Relaxed structures from a DFT study of the Σ3 (77-5)/(-1 -1 11)[1-10] asymmetric tilt grain boundary in fcc Rh

They can include metastable forms and reference structures, such as a clean host or a free molecule. Learned potentials proposed many of the starting structures, and made any amorphous part.

One form of the boundary (Rh74), relaxed in r2SCAN:
74
Lattice="2.6874 0 0 1.3437 14.9026 -0.0017 1.3437 4.0148 25.7734" pbc="T T T"
Rh 0.672 7.451 0
Rh 2.016 5.121 0.246
Rh 0.672 2.868 0.661
Rh 2.016 0.547 1.01
Rh 2.016 13.12 1.37
Rh 3.359 10.873 1.854
Rh 2.016 8.541 2.078
Rh 0.672 6.212 2.32
Rh 2.016 3.966 2.712
Rh 0.672 1.643 3.019
Rh 3.359 14.18 3.374
Rh 2.016 11.951 4.048
Rh 3.359 9.591 4.165
Rh 2.016 7.28 4.385
Rh 0.672 5.05 4.81
Rh 2.016 2.753 5.046
Rh 2.016 15.326 5.293
Rh 3.359 11.004 6.323
Rh 3.359 8.219 6.429
Rh 3.359 13.58 6.658
Rh 0.672 3.779 7.117
Rh 2.016 6.054 7.081
Rh 2.016 1.445 7.3
Rh 2.016 9.521 8.167
Rh 2.016 12.078 8.419
Rh 2.016 14.664 8.805
Rh 0.672 2.465 9.305
Rh 3.359 5.176 9.349
Rh 3.359 7.817 9.666
Rh 3.359 10.526 10.218
Rh 3.359 13.128 10.52
Rh 3.359 15.761 10.873
Rh 2.016 3.641 11.184
Rh 2.016 6.274 11.41
Rh 2.016 8.914 11.833
Rh 2.016 11.583 12.278
Rh 2.016 14.205 12.57
Rh 2.016 16.909 12.885
Rh 3.359 4.71 13.203
Rh 3.359 7.331 13.496
Rh 3.359 10.001 13.941
Rh 3.359 12.641 14.364
Rh 3.359 15.273 14.59
Rh 2.016 3.153 14.901
Rh 2.016 5.787 15.254
Rh 2.016 8.389 15.556
Rh 2.016 11.097 16.108
Rh 2.016 13.739 16.424
Rh 4.703 16.45 16.469
Rh 3.359 4.251 16.969
Rh 3.359 6.837 17.355
Rh 3.359 9.393 17.607
Rh 3.359 17.47 18.474
Rh 3.359 12.861 18.693
Rh 4.703 15.135 18.657
Rh 2.016 5.335 19.116
Rh 2.016 10.695 19.345
Rh 2.016 7.91 19.451
Rh 3.359 3.588 20.481
Rh 3.359 16.162 20.728
Rh 4.703 13.864 20.964
Rh 3.359 11.634 21.389
Rh 2.016 9.324 21.609
Rh 3.359 6.963 21.726
Rh 2.016 4.735 22.4
Rh 4.703 17.272 22.754
Rh 3.359 14.949 23.062
Rh 4.703 12.702 23.454
Rh 3.359 10.374 23.695
Rh 2.016 8.042 23.92
Rh 3.359 5.795 24.404
Rh 3.359 18.368 24.764
Rh 4.703 16.046 25.113
Rh 3.359 13.794 25.528

One form of the boundary (Rh73), relaxed in r2SCAN:
73
Lattice="2.6874 0 0 1.3437 14.9026 0.0046 0 6.3463 25.434" pbc="T T T"
Rh 0 0 0
Rh 2.687 12.621 0.331
Rh 1.344 10.318 0.646
Rh 2.687 8.015 1.005
Rh 1.344 5.677 1.38
Rh 2.687 3.353 1.74
Rh 1.344 1.096 2.121
Rh 1.344 13.7 2.401
Rh 2.687 11.388 2.69
Rh 1.344 9.124 3.054
Rh 2.687 6.802 3.374
Rh 1.344 4.43 3.753
Rh 2.687 2.174 4.304
Rh 2.687 14.754 4.487
Rh 1.344 12.457 4.733
Rh 2.687 10.225 5.154
Rh 1.344 7.93 5.397
Rh 2.687 5.601 5.657
Rh 2.687 16.234 6.624
Rh 2.687 13.392 6.768
Rh 1.344 3.898 7.057
Rh 1.344 11.233 7.428
Rh 2.687 8.961 7.461
Rh 1.344 6.641 7.667
Rh 1.344 14.719 8.467
Rh 2.687 2.364 8.757
Rh 2.687 4.979 9.188
Rh 2.687 7.675 9.677
Rh 2.687 10.329 9.698
Rh 2.687 12.964 9.956
Rh 2.687 15.687 10.522
Rh 1.344 3.419 10.846
Rh 1.344 6.088 11.263
Rh 1.344 8.812 11.599
Rh 1.344 11.414 11.752
Rh 1.344 14.036 12.107
Rh 1.344 16.757 12.544
Rh 2.687 4.5 12.888
Rh 2.687 7.221 13.325
Rh 2.687 9.843 13.68
Rh 2.687 12.445 13.833
Rh 2.687 15.168 14.169
Rh 2.687 17.838 14.586
Rh 1.344 5.569 14.91
Rh 1.344 8.293 15.476
Rh 1.344 10.927 15.734
Rh 1.344 13.581 15.755
Rh 1.344 16.277 16.244
Rh 1.344 18.892 16.675
Rh 2.687 6.538 16.965
Rh 2.687 14.616 17.765
Rh 2.687 10.024 18.004
Rh 1.344 12.295 17.971
Rh 2.687 17.358 18.375
Rh 1.344 7.864 18.664
Rh 1.344 5.022 18.808
Rh 1.344 15.655 19.775
Rh 2.687 13.327 20.035
Rh 1.344 11.032 20.279
Rh 2.687 8.8 20.699
Rh 1.344 6.503 20.945
Rh 1.344 19.083 21.128
Rh 2.687 16.826 21.679
Rh 1.344 14.455 22.058
Rh 2.687 12.132 22.378
Rh 1.344 9.869 22.743
Rh 2.687 7.556 23.031
Rh 2.687 20.161 23.311
Rh 1.344 17.903 23.692
Rh 2.687 15.579 24.052
Rh 1.344 13.242 24.427
Rh 2.687 10.939 24.786
Rh 1.344 8.635 25.101

One form of the boundary (Rh72), relaxed in r2SCAN:
72
Lattice="2.6874 0 0 1.3437 14.9026 0.0124 0 -6.2441 25.1273" pbc="T T T"
Rh 2.016 13.74 0.153
Rh 3.359 11.447 0.524
Rh 2.016 9.168 0.907
Rh 0.672 6.836 1.177
Rh 2.016 4.541 1.506
Rh 0.672 2.271 1.9
Rh 2.016 -0.069 2.209
Rh 2.016 12.52 2.565
Rh 3.359 10.275 2.984
Rh 2.016 7.927 3.234
Rh 0.672 5.599 3.554
Rh 2.016 3.366 3.973
Rh 0.672 1.037 4.229
Rh 3.359 13.56 4.585
Rh 2.016 11.328 5.196
Rh 3.359 9 5.276
Rh 2.016 6.647 5.565
Rh 0.672 4.438 6.219
Rh 2.016 2.143 6.281
Rh 0.672 -0.181 6.495
Rh 3.359 7.743 7.483
Rh 3.359 10.411 7.503
Rh 2.016 -1.92 7.858
Rh 2.016 0.839 8.485
Rh 2.016 3.521 8.52
Rh 2.016 6.098 8.915
Rh 2.016 8.895 9.37
Rh 2.016 11.485 9.622
Rh 0.672 -0.787 10.002
Rh 0.672 1.983 10.386
Rh 0.672 4.578 10.633
Rh 3.359 7.242 10.998
Rh 3.359 9.934 11.412
Rh 2.016 -2.338 11.686
Rh 2.016 0.354 12.055
Rh 2.016 3.027 12.439
Rh 2.016 5.652 12.693
Rh 2.016 8.326 13.077
Rh 2.016 11.017 13.447
Rh 0.672 -1.255 13.72
Rh 0.672 1.437 14.134
Rh 3.359 4.102 14.5
Rh 3.359 6.696 14.747
Rh 3.359 9.466 15.131
Rh 2.016 -2.805 15.51
Rh 2.016 -0.216 15.763
Rh 2.016 2.581 16.217
Rh 2.016 5.158 16.613
Rh 2.016 7.841 16.648
Rh 2.016 10.6 17.275
Rh 0.672 -1.731 17.629
Rh 0.672 0.936 17.649
Rh 3.359 8.86 18.637
Rh 3.359 4.242 18.913
Rh 2.016 6.537 18.851
Rh 2.016 2.032 19.567
Rh 2.016 -2.648 19.936
Rh 0.672 -0.321 19.857
Rh 0.672 -4.881 20.548
Rh 3.359 7.643 20.904
Rh 2.016 5.314 21.159
Rh 3.359 3.081 21.578
Rh 2.016 0.752 21.899
Rh 0.672 -1.595 22.148
Rh 2.016 -3.841 22.567
Rh 2.016 8.749 22.924
Rh 3.359 6.408 23.232
Rh 2.016 4.138 23.627
Rh 3.359 1.844 23.956
Rh 2.016 -0.488 24.226
Rh 0.672 -2.767 24.609
Rh 2.016 -5.06 24.979
